Relaxed structures from a DFT study of these cases:
- C on O's site with added F near the interface of amorphous Al2O3 on amorphous InGaZnO4
- C on O's site near the interface of amorphous Al2O3 on amorphous InGaZnO4

They can include metastable forms and reference structures, such as a clean host or a free molecule. Learned potentials proposed many of the starting structures, and made any amorphous part.

A periodic cell (Al52CFGa20In20O157Zn20, charge +3), relaxed in r2SCAN:
271
Lattice="11 0 0 0 11 0 0 0 25.6374" pbc="T T T"
O 7.59 9.427 0.24
O 0.287 9.867 0.235
Ga 8.276 3.598 0.322
Zn 6.91 0.203 0.545
In 2.57 3.87 0.521
Zn 3.551 0.466 0.641
O 5.674 7.184 0.693
O 8.986 5.183 1.018
Ga 5.712 5.278 1.007
In 10.93 6.059 1.024
In 9.441 8.989 0.998
O 1.373 7.652 1.138
O 5.927 3.121 1.19
In 3.546 7.431 1.167
O 3.873 5.288 1.389
O 0.44 0.928 1.747
O 3.151 2.097 1.67
O 9.038 2.529 1.682
Zn 10.939 2.85 1.671
O 3.356 9.832 1.704
Zn 1.49 9.579 1.797
O 0.91 4.467 2.132
O 5.923 0.143 2.299
O 9.712 7.39 2.448
Ga 5.788 1.969 2.555
O 8.974 10.354 2.572
O 6.436 5.525 2.775
Zn 8.483 5.641 2.86
Ga 10.509 0.205 3.122
O 4.243 7.685 3.181
Ga 2.883 1.902 3.461
O 0.549 9.647 3.519
Zn 8.798 2.669 3.591
In 4.194 9.819 3.624
Zn 4.957 4.615 3.759
Ga 10.817 7.883 3.839
O 7.09 1.835 3.937
O 4.638 2.594 3.886
Ga 1.41 4.864 3.886
O 1.247 6.738 3.87
In 7.455 10.714 3.939
In 6.084 7.27 4.141
O 1.621 2.944 4.214
O 9.287 4.404 4.207
O 2.929 0.35 4.488
O 10.101 1.272 4.549
O 3.244 5.071 4.526
O 5.997 9.396 4.599
Zn 3.064 7.045 4.689
O 7.914 6.898 4.974
Zn 1.549 9.911 5.201
O 6.193 4.327 5.36
Ga 5.896 2.499 5.493
Zn 0.106 2.832 5.495
O 3.112 8.838 5.457
O 10.53 8.13 5.605
O 0.813 4.762 5.782
O 8.416 10.166 5.824
In 8.255 4.947 5.896
O 4.98 6.822 5.931
In 2.761 3.87 6.223
Zn 0.197 6.452 6.42
O 7.159 1.675 6.509
O 4.306 2.317 6.547
In 8.656 8.133 6.627
In 9.894 0.438 6.68
Zn 2.974 0.827 6.715
O 0.796 10.476 6.878
O 1.575 2.273 6.958
O 9.801 2.545 6.988
In 4.604 8.534 6.963
Zn 5.655 5.37 7.096
O 4.776 10.62 7.245
O 9.381 6.192 7.262
In 6.899 10.793 7.3
O 1.383 7.322 7.702
O 6.814 8.7 7.745
O 3.971 4.48 7.826
O 7.358 4.451 7.766
Ga 0.713 9.01 8.05
O 8.588 0.389 8.432
In 7.96 2.53 8.406
Ga 4.393 2.657 8.501
In 0.212 2.849 8.539
O 9.901 8.834 8.46
O 3.304 1.053 8.949
O 5.963 1.809 8.938
Zn 8.571 5.512 8.937
O 5.644 6.297 8.904
Zn 1.187 5.974 9.089
O 4.163 8.857 9.104
Ga 4.594 10.742 9.161
O 0.047 1.046 9.536
O 9.489 3.838 9.48
Ga 4.251 5.344 9.532
O 1.46 4.105 9.552
In 6.267 8.118 9.742
O 1.548 9.488 9.664
O 2.88 6.421 9.984
Zn 1.784 0.412 10.064
Ga 9.818 8.035 10.122
O 4.221 3.587 10.201
O 8.234 7.04 10.168
Ga 2.798 8.241 10.235
In 9.387 0.277 10.446
O 5.928 10.45 10.404
O 0.105 6.825 10.514
O 8.108 1.881 10.708
Zn 6.215 1.571 10.834
Ga 2.508 3.423 10.954
O 9.698 9.445 11.38
O 1.965 1.767 11.504
In 9.441 3.304 11.541
C 5.655 7.6 11.823
F 3.31 10.266 11.841
Zn 7.875 6.391 12.014
O 2.527 7.869 12.037
In 1.223 6.166 12.168
O 5.79 6.404 12.166
O 2.692 4.663 12.262
O 5.228 1.44 12.431
O 10.9 4.462 12.436
O 8.053 4.587 12.409
Zn 5.313 10.489 12.418
O 10.107 1.372 12.637
O 5.447 8.501 12.726
Ga 0.949 1.418 12.979
Ga 2.166 9.259 13.121
O 8.227 7.884 13.248
Ga 9.742 8.98 13.198
O 0.407 8.189 13.574
Zn 3.604 4.281 13.802
O 1.457 10.833 13.808
Ga 5.888 2.266 13.872
O 7.701 2.422 14.047
O 5.529 4.091 14.065
Al 7.957 4.199 14.099
O 1.049 2.72 14.248
Al 0.14 4.245 14.189
O 6.38 10.329 14.208
Ga 6.82 8.54 14.278
O 1.1 5.755 14.351
O 9.473 10.055 14.649
In 9.225 1.148 14.76
O 3.044 9.111 14.819
O 9.535 4.03 14.883
O 7.427 5.629 15.039
O 3.824 5.886 15.126
Al 0.602 7.313 15.148
Al 5.621 5.503 15.287
O 5.593 7.525 15.37
O 5.317 1.588 15.519
Al 3.698 7.625 15.619
Al 1.98 10.444 15.557
O 3.052 3.541 15.689
Al 6.201 0.055 15.81
O 10.034 7.373 15.909
Al 2.26 5.218 16.041
Al 1.319 2.537 16.057
O 7.878 8.421 16.102
O 2.236 1.043 16.195
Al 8.437 6.579 16.25
O 1.981 7.103 16.227
O 0.516 9.587 16.214
O 7.868 0.366 16.325
O 10.477 1.935 16.321
O 0.638 4.263 16.286
Al 9.649 9.159 16.263
Al 4.536 2.914 16.483
Al 9.774 3.624 16.71
O 5.621 4.327 16.725
O 5.441 9.803 16.798
Al 6.322 8.174 17.032
O 7.963 2.933 17.23
O 8.945 5.175 17.241
O 4.071 7.745 17.438
O 6.91 6.477 17.45
O 2.699 10.17 17.526
Al 7.191 4.515 17.598
Al 7.861 1.291 17.83
O 2.55 5.223 17.822
Al 4.172 9.427 17.949
O 4.213 2.07 17.958
O 1.498 2.554 18.018
Al 0.933 9.622 17.953
Al 2.602 1.087 18.096
O 10.007 9.228 18.244
Al 2.633 6.929 18.282
O 10.294 3.504 18.516
O 6.421 0.604 18.628
Al 1.146 4.323 18.556
O 1.295 8.069 18.634
Al 10.882 1.823 18.739
O 6.728 8.573 18.744
O 0.849 0.194 18.773
O 9.3 0.917 18.782
O 0.121 5.772 18.832
Al 9.439 5.064 19.196
Al 7.238 6.866 19.235
Al 10.703 7.431 19.289
O 7.452 4.8 19.352
O 8.974 6.91 19.374
Al 5.075 1.579 19.475
Al 9.435 10.346 19.58
O 4.527 9.398 19.681
O 3.315 0.866 19.821
Al 6.359 10.027 19.826
O 3.382 6.79 19.918
O 1.861 4.231 20.287
O 5.969 2.843 20.444
O 5.921 6.433 20.362
O 0.476 1.873 20.456
O 7.983 10.242 20.504
Al 0.986 0.143 20.691
Al 6.147 4.657 20.784
Al 4.801 7.783 20.75
O 5.539 0.41 20.884
O 9.775 4.718 20.915
O 2.104 9.744 20.858
Al 2.93 5.474 21.007
O 0.115 7.465 21.006
O 10.462 10.275 20.982
Al 3.752 10.521 20.96
O 6.186 8.825 21.448
Al 1.312 3.002 21.45
O 4.356 4.593 21.628
Al 6.585 1.699 21.809
Al 0.055 5.761 21.81
Al 1.692 8.137 21.765
O 1.816 6.236 22.148
O 3.609 8.18 22.054
Al 7.594 9.631 22.126
O 8.267 2.331 22.211
O 7.195 4.853 22.29
Al 8.885 4.181 22.371
O 0.982 0.424 22.503
O 2.688 2.442 22.486
O 0.407 3.929 22.612
Al 10.615 10.187 22.822
O 3.854 10.926 22.755
Al 4.124 3.39 22.922
O 6.989 0.106 23.006
O 9.06 9.046 22.952
O 5.605 2.428 23.122
O 9.773 5.898 23.079
Al 2.442 0.838 23.293
O 0.789 8.827 23.261
Al 6.591 5.718 23.715
O 5.033 6.394 23.683
Al 9.265 7.427 23.726
Al 4.148 7.86 23.679
Al 5.344 10.795 23.71
Al 8.714 1.679 23.818
O 10 0.479 24.16
O 9.315 3.48 24.193
O 7.585 7.126 24.221
O 5.372 9.099 24.244
Al 0.1 3.865 24.313
O 4.042 3.44 24.705
O 2.854 8.035 24.832
O 2.135 0.503 24.954
Al 5.706 2.625 25.008
Al 1.068 8.361 24.991
O 7.514 1.901 25.144
O 6.666 4.542 25.09
O 5.189 0.78 25.198
O 1.043 5.081 25.153
O 10.288 7.617 25.174
Al 6.546 8.186 25.21
O 0.562 2.534 25.379
Al 0.431 0.702 25.498

A periodic cell (Al52CFGa20In20O157Zn20, charge +4, net moment 1 μB), relaxed in r2SCAN:
271
Lattice="11 0 0 0 11 0 0 0 25.6374" pbc="T T T"
O 0.287 9.862 0.235
Ga 8.272 3.588 0.335
O 7.587 9.419 0.251
Zn 6.91 0.198 0.535
In 2.574 3.866 0.527
Zn 3.547 0.465 0.636
O 5.671 7.178 0.699
O 8.993 5.164 1.044
Ga 5.719 5.275 1.013
In 10.932 6.051 1.028
In 9.444 8.982 0.996
O 1.374 7.648 1.143
O 5.941 3.111 1.196
In 3.546 7.424 1.171
O 3.88 5.278 1.413
O 3.162 2.093 1.678
O 9.034 2.509 1.693
Zn 10.934 2.846 1.668
O 3.361 9.827 1.701
O 0.454 0.925 1.752
Zn 1.494 9.582 1.791
O 0.915 4.455 2.144
O 5.925 0.137 2.304
O 9.72 7.386 2.453
Ga 5.792 1.964 2.562
O 8.991 10.353 2.568
O 6.441 5.517 2.784
Zn 8.493 5.64 2.885
Ga 10.519 0.21 3.127
O 4.251 7.688 3.191
Ga 2.886 1.902 3.466
O 0.556 9.647 3.518
Zn 8.792 2.658 3.596
In 4.212 9.825 3.611
Zn 4.949 4.618 3.747
Ga 10.835 7.881 3.832
O 4.643 2.601 3.892
Ga 1.427 4.864 3.889
O 1.261 6.734 3.87
In 7.46 10.697 3.908
O 7.085 1.819 3.964
O 9.292 4.379 4.238
In 6.084 7.259 4.152
O 1.649 2.952 4.25
O 2.945 0.35 4.492
O 10.127 1.279 4.561
O 3.257 5.084 4.551
O 6.007 9.396 4.618
Zn 3.065 7.054 4.694
O 7.929 6.88 4.949
Zn 1.562 9.925 5.181
O 6.185 4.336 5.381
Ga 5.885 2.505 5.491
Zn 0.086 2.865 5.491
O 3.115 8.844 5.462
O 10.556 8.125 5.606
O 0.818 4.766 5.795
O 8.462 10.187 5.795
In 8.24 4.934 5.911
O 4.997 6.833 5.968
In 2.763 3.874 6.235
Zn 0.195 6.446 6.433
O 7.131 1.716 6.558
O 4.292 2.311 6.553
In 8.675 8.131 6.584
In 9.933 0.448 6.691
Zn 2.947 0.817 6.733
In 4.612 8.577 6.943
O 0.84 10.49 6.882
O 1.576 2.286 6.99
O 9.8 2.55 7.009
Zn 5.657 5.382 7.118
In 6.944 10.78 7.227
O 9.361 6.192 7.263
O 4.829 10.641 7.257
O 1.383 7.306 7.72
O 6.849 8.69 7.675
O 7.338 4.442 7.813
O 3.998 4.464 7.869
Ga 0.73 9.005 8.03
O 8.583 0.393 8.439
In 7.966 2.521 8.41
O 9.914 8.843 8.43
Ga 4.368 2.627 8.485
In 0.222 2.872 8.553
Zn 8.561 5.541 8.943
O 3.314 1.021 8.964
O 5.883 1.675 9.004
O 5.696 6.301 8.98
Zn 1.191 5.975 9.125
O 4.215 8.884 9.104
Ga 4.742 10.822 9.182
O 9.529 3.901 9.484
O 0.011 1.082 9.578
O 1.513 4.1 9.564
Ga 4.28 5.339 9.562
In 6.314 8.168 9.671
O 1.552 9.486 9.655
Zn 1.762 0.418 10.028
O 2.908 6.43 9.97
Ga 9.84 8.094 10.107
O 4.302 3.561 10.245
O 8.211 7.12 10.188
Ga 2.829 8.256 10.191
O 6.049 10.23 10.424
In 9.318 0.348 10.483
O 0.069 6.828 10.528
O 8.043 2.007 10.677
Zn 6.109 2.054 10.88
Ga 2.537 3.419 10.975
O 9.701 9.495 11.372
O 1.981 1.76 11.499
In 9.464 3.36 11.531
C 5.488 7.446 11.917
F 3.436 10.28 11.893
O 5.617 6.242 12.014
Zn 8.006 6.423 12.021
O 2.543 7.898 12.001
In 1.215 6.21 12.196
O 2.695 4.688 12.257
Zn 5.447 10.537 12.343
O 5.242 1.486 12.424
O 8.014 4.617 12.386
O 10.871 4.532 12.476
O 10.082 1.391 12.596
O 5.392 8.39 12.711
Ga 0.935 1.422 12.958
Ga 2.229 9.295 13.089
O 8.217 7.926 13.21
Ga 9.773 9.01 13.18
O 0.41 8.182 13.549
Zn 3.575 4.288 13.819
O 1.45 10.83 13.782
Ga 5.87 2.293 13.895
O 7.685 2.436 14.021
O 5.522 4.118 14.054
Al 7.943 4.213 14.085
O 1.03 2.725 14.223
Al 0.137 4.274 14.229
O 6.345 10.302 14.163
O 1.118 5.788 14.374
Ga 6.9 8.555 14.351
O 9.451 10.057 14.643
In 9.203 1.163 14.75
O 3.049 9.107 14.801
O 9.511 4.03 14.875
O 7.42 5.651 15.019
O 3.825 5.891 15.135
Al 0.612 7.373 15.168
Al 5.617 5.503 15.309
O 5.594 7.53 15.338
O 5.284 1.585 15.508
Al 1.981 10.435 15.54
Al 3.699 7.63 15.62
O 3.039 3.543 15.678
Al 6.167 0.05 15.782
O 10.017 7.374 15.893
Al 1.303 2.53 16.038
Al 2.238 5.229 16.035
O 7.86 8.424 16.1
O 2.219 1.035 16.18
O 0.617 4.256 16.239
O 1.991 7.118 16.249
O 0.529 9.528 16.171
O 7.83 0.373 16.289
O 10.463 1.927 16.296
Al 8.436 6.565 16.257
Al 9.642 9.159 16.266
Al 4.512 2.912 16.49
Al 9.758 3.612 16.704
O 5.618 4.312 16.723
O 5.427 9.797 16.775
Al 6.287 8.158 17.041
O 7.953 2.921 17.22
O 8.935 5.162 17.236
O 6.9 6.468 17.438
O 4.096 7.741 17.435
O 2.687 10.151 17.498
Al 7.186 4.497 17.607
Al 7.841 1.276 17.815
O 2.533 5.214 17.814
Al 4.165 9.431 17.945
Al 0.918 9.611 17.93
O 4.196 2.059 17.956
O 1.485 2.553 17.998
Al 2.582 1.079 18.091
O 9.988 9.261 18.19
Al 2.628 6.925 18.274
O 10.286 3.494 18.505
O 6.404 0.591 18.615
Al 1.153 4.307 18.58
O 1.276 8.063 18.629
O 0.848 0.189 18.747
Al 10.871 1.816 18.736
O 6.724 8.565 18.737
O 9.287 0.914 18.763
O 0.121 5.75 18.835
Al 9.435 5.05 19.2
Al 7.237 6.86 19.234
Al 10.713 7.399 19.307
O 7.456 4.797 19.352
O 8.978 6.911 19.353
Al 5.066 1.57 19.475
Al 9.424 10.344 19.565
O 4.521 9.39 19.673
O 3.301 0.85 19.812
Al 6.352 10.018 19.826
O 3.373 6.781 19.909
O 1.867 4.213 20.292
O 0.479 1.863 20.443
O 5.966 2.835 20.437
O 5.916 6.424 20.353
O 7.979 10.239 20.496
Al 0.989 0.13 20.678
Al 4.797 7.774 20.747
Al 6.139 4.649 20.791
O 5.53 0.403 20.878
O 9.773 4.712 20.917
O 2.102 9.728 20.851
Al 2.931 5.466 21.01
O 0.115 7.448 21.016
O 10.463 10.261 20.959
Al 3.747 10.51 20.959
O 6.184 8.817 21.435
Al 1.31 2.985 21.456
O 4.356 4.586 21.629
Al 6.582 1.691 21.811
Al 0.058 5.745 21.825
Al 1.694 8.127 21.771
O 3.61 8.166 22.053
Al 7.591 9.624 22.121
O 8.265 2.326 22.212
O 1.818 6.223 22.152
O 7.192 4.849 22.291
Al 8.881 4.175 22.376
O 0.981 0.417 22.488
O 2.689 2.434 22.489
O 0.405 3.918 22.614
Al 10.614 10.18 22.811
O 3.85 10.914 22.752
Al 4.122 3.386 22.929
O 9.06 9.038 22.943
O 6.98 0.097 22.998
O 5.604 2.424 23.123
O 9.771 5.887 23.085
Al 2.438 0.827 23.289
O 0.789 8.823 23.26
Al 6.592 5.712 23.72
O 5.033 6.383 23.688
Al 9.265 7.42 23.726
Al 4.148 7.849 23.681
Al 5.339 10.785 23.709
Al 8.719 1.678 23.82
O 10.003 0.473 24.153
O 9.313 3.474 24.198
O 7.585 7.121 24.225
O 5.372 9.09 24.243
Al 0.099 3.858 24.317
O 4.045 3.436 24.712
O 2.853 8.025 24.833
O 2.132 0.497 24.951
Al 5.709 2.618 25.009
Al 1.068 8.355 24.991
O 7.516 1.892 25.144
O 6.67 4.537 25.098
O 5.189 0.773 25.198
O 1.045 5.071 25.159
O 10.29 7.608 25.174
Al 6.545 8.18 25.214
O 0.557 2.527 25.383
Al 0.43 0.696 25.497

A periodic cell (Al52CFGa20In20O157Zn20, charge +4, net moment 1 μB), relaxed in HSE06:
271
Lattice="11 0 0 0 11 0 0 0 25.6374" pbc="T T T"
O 7.594 9.408 0.237
O 0.27 9.854 0.223
Ga 8.281 3.59 0.312
Zn 6.901 0.184 0.514
In 2.589 3.877 0.516
Zn 3.537 0.488 0.625
O 5.666 7.196 0.679
O 9.013 5.166 1.006
Ga 5.714 5.295 0.994
In 10.945 6.048 1.009
In 9.439 8.969 0.982
In 3.549 7.433 1.149
O 1.382 7.646 1.125
O 5.932 3.114 1.187
O 3.878 5.299 1.373
Zn 10.94 2.843 1.637
O 0.424 0.912 1.726
O 3.125 2.111 1.671
O 9.029 2.54 1.693
O 3.349 9.861 1.714
Zn 1.484 9.586 1.774
O 0.908 4.462 2.147
O 5.949 0.157 2.286
O 9.731 7.385 2.43
Ga 5.827 1.973 2.557
O 8.986 10.324 2.577
O 6.429 5.545 2.766
Zn 8.486 5.626 2.834
Ga 10.507 0.2 3.108
O 4.241 7.698 3.169
Ga 2.907 1.918 3.464
O 0.557 9.651 3.512
Zn 8.805 2.666 3.602
In 4.186 9.823 3.61
Zn 4.957 4.617 3.748
Ga 10.83 7.885 3.815
O 4.664 2.598 3.877
Ga 1.429 4.868 3.888
O 1.252 6.737 3.88
In 7.446 10.694 3.89
O 7.098 1.813 3.966
In 6.068 7.278 4.136
O 9.248 4.41 4.223
O 1.671 2.96 4.251
O 2.956 0.368 4.505
O 10.137 1.283 4.537
O 3.258 5.086 4.545
O 5.984 9.406 4.574
Zn 3.062 7.063 4.672
O 7.887 6.923 4.97
Zn 1.543 9.922 5.194
O 6.188 4.349 5.365
Ga 5.915 2.522 5.491
Zn 0.138 2.844 5.508
O 3.115 8.858 5.453
O 10.518 8.12 5.579
O 0.829 4.77 5.79
O 8.419 10.195 5.79
In 8.224 4.989 5.886
O 4.992 6.855 5.952
In 2.774 3.893 6.234
Zn 0.181 6.455 6.42
In 9.892 0.456 6.639
O 7.155 1.719 6.55
O 4.333 2.344 6.559
In 8.66 8.15 6.58
Zn 3.021 0.858 6.659
In 4.619 8.592 6.918
O 0.755 10.473 6.862
O 1.621 2.292 6.997
O 9.838 2.534 7.006
Zn 5.649 5.394 7.109
O 9.344 6.219 7.254
O 4.835 10.647 7.26
In 6.942 10.808 7.254
O 1.319 7.323 7.742
O 6.838 8.718 7.678
O 3.995 4.479 7.849
O 7.353 4.455 7.772
Ga 0.683 9.025 8.046
O 8.598 0.412 8.421
In 7.98 2.543 8.397
Ga 4.391 2.643 8.509
O 9.878 8.853 8.471
In 0.227 2.849 8.552
Zn 8.563 5.532 8.928
O 3.357 1.032 8.99
O 5.947 1.762 8.997
O 5.676 6.305 8.977
O 4.193 8.863 9.081
Zn 1.148 5.987 9.15
Ga 4.692 10.764 9.177
O 9.502 3.872 9.488
Ga 4.248 5.351 9.538
O 0.038 1.098 9.617
O 1.459 4.106 9.571
O 1.555 9.513 9.638
In 6.303 8.159 9.652
O 2.884 6.439 9.952
Zn 1.794 0.446 10.052
Ga 9.808 8.082 10.132
O 4.234 3.593 10.221
O 8.185 7.112 10.195
Ga 2.791 8.253 10.174
In 9.354 0.307 10.435
O 6.011 10.232 10.405
O 0.041 6.831 10.568
O 8.119 1.943 10.707
Zn 6.202 1.909 10.881
Ga 2.503 3.45 10.979
O 9.68 9.491 11.39
O 1.982 1.787 11.53
In 9.481 3.337 11.548
C 5.494 7.45 11.92
F 3.424 10.283 11.921
O 5.644 6.254 11.999
Zn 7.984 6.407 12.03
O 2.497 7.914 11.984
In 1.192 6.22 12.229
O 2.672 4.713 12.267
O 5.303 1.469 12.435
O 8.044 4.601 12.409
Zn 5.422 10.52 12.374
O 10.875 4.52 12.494
O 10.106 1.411 12.675
O 5.365 8.381 12.709
Ga 0.953 1.433 12.997
Ga 2.215 9.285 13.109
O 8.209 7.918 13.225
Ga 9.761 9.004 13.203
O 0.4 8.184 13.573
Zn 3.553 4.298 13.83
O 1.464 10.829 13.805
Ga 5.887 2.304 13.908
O 7.697 2.449 14.068
O 5.49 4.111 14.068
Al 7.983 4.213 14.108
O 1.067 2.746 14.249
Al 0.154 4.278 14.246
O 6.341 10.277 14.183
O 1.112 5.8 14.399
Ga 6.907 8.543 14.381
O 9.449 10.05 14.668
In 9.215 1.16 14.764
O 3.041 9.083 14.812
O 9.537 4.049 14.904
O 7.419 5.632 15.038
O 3.826 5.884 15.164
Al 0.616 7.391 15.203
Al 5.616 5.478 15.327
O 5.596 7.516 15.349
O 5.286 1.575 15.506
Al 3.703 7.618 15.639
Al 1.987 10.422 15.557
O 3.044 3.541 15.706
Al 6.169 0.043 15.791
O 10.011 7.367 15.908
Al 1.313 2.534 16.059
Al 2.246 5.224 16.064
O 7.857 8.409 16.117
O 2.21 1.024 16.197
O 0.54 9.49 16.17
O 7.827 0.38 16.291
O 10.469 1.933 16.3
O 0.632 4.258 16.275
Al 8.433 6.555 16.274
O 1.998 7.108 16.277
Al 9.639 9.144 16.277
Al 4.516 2.898 16.496
Al 9.77 3.61 16.721
O 5.627 4.291 16.737
O 5.43 9.788 16.783
Al 6.277 8.141 17.053
O 7.966 2.919 17.238
O 8.938 5.157 17.255
O 6.898 6.454 17.446
O 4.102 7.737 17.446
O 2.685 10.135 17.496
Al 7.193 4.488 17.616
Al 7.847 1.274 17.819
O 2.538 5.213 17.838
Al 4.167 9.429 17.95
Al 0.914 9.599 17.933
O 4.2 2.039 17.956
O 1.49 2.545 18.011
Al 2.583 1.069 18.096
O 9.986 9.271 18.178
Al 2.625 6.925 18.281
O 10.295 3.49 18.518
O 6.413 0.586 18.62
Al 1.151 4.302 18.581
O 1.267 8.056 18.642
O 0.851 0.179 18.747
Al 10.878 1.811 18.738
O 6.712 8.546 18.745
O 9.294 0.913 18.763
O 0.121 5.741 18.85
Al 9.436 5.046 19.206
Al 7.237 6.844 19.24
Al 10.715 7.383 19.323
O 7.452 4.797 19.361
O 8.979 6.907 19.354
Al 5.068 1.556 19.474
Al 9.43 10.345 19.558
O 4.522 9.387 19.674
O 3.308 0.835 19.808
Al 6.353 10.009 19.828
O 3.378 6.781 19.913
O 1.869 4.211 20.295
O 0.491 1.853 20.442
O 5.957 2.832 20.436
O 5.918 6.418 20.364
O 7.984 10.227 20.485
Al 0.99 0.12 20.675
Al 4.803 7.772 20.744
Al 6.135 4.643 20.797
O 5.535 0.399 20.878
O 9.769 4.708 20.921
O 2.102 9.722 20.851
Al 2.933 5.464 21.008
O 0.112 7.439 21.026
O 10.465 10.254 20.951
Al 3.746 10.499 20.957
O 6.186 8.822 21.43
Al 1.315 2.98 21.451
O 4.353 4.581 21.637
Al 6.582 1.694 21.801
Al 0.062 5.733 21.824
Al 1.694 8.12 21.768
O 3.612 8.17 22.046
O 1.821 6.223 22.146
Al 7.596 9.626 22.111
O 8.257 2.329 22.202
O 7.188 4.845 22.294
Al 8.875 4.176 22.375
O 0.976 0.407 22.482
O 2.686 2.424 22.488
O 0.416 3.919 22.606
O 3.848 10.915 22.744
Al 10.612 10.171 22.801
Al 4.122 3.37 22.922
O 9.06 9.032 22.931
O 6.992 0.102 22.989
O 5.599 2.408 23.119
O 9.775 5.88 23.082
Al 2.432 0.816 23.28
O 0.787 8.818 23.253
Al 6.593 5.718 23.715
O 5.047 6.412 23.687
Al 9.274 7.417 23.714
Al 4.154 7.87 23.673
Al 5.344 10.803 23.688
Al 8.709 1.672 23.802
O 9.992 0.466 24.132
O 9.312 3.47 24.178
O 7.594 7.121 24.211
O 5.38 9.108 24.226
Al 0.097 3.846 24.304
O 4.048 3.433 24.702
O 2.859 8.042 24.827
O 2.12 0.489 24.939
Al 5.71 2.616 25.005
Al 1.068 8.358 24.982
O 7.517 1.899 25.133
O 6.669 4.55 25.097
O 5.187 0.774 25.186
O 1.05 5.04 25.163
O 10.296 7.603 25.163
Al 6.545 8.181 25.187
O 0.535 2.51 25.36
Al 0.415 0.687 25.475
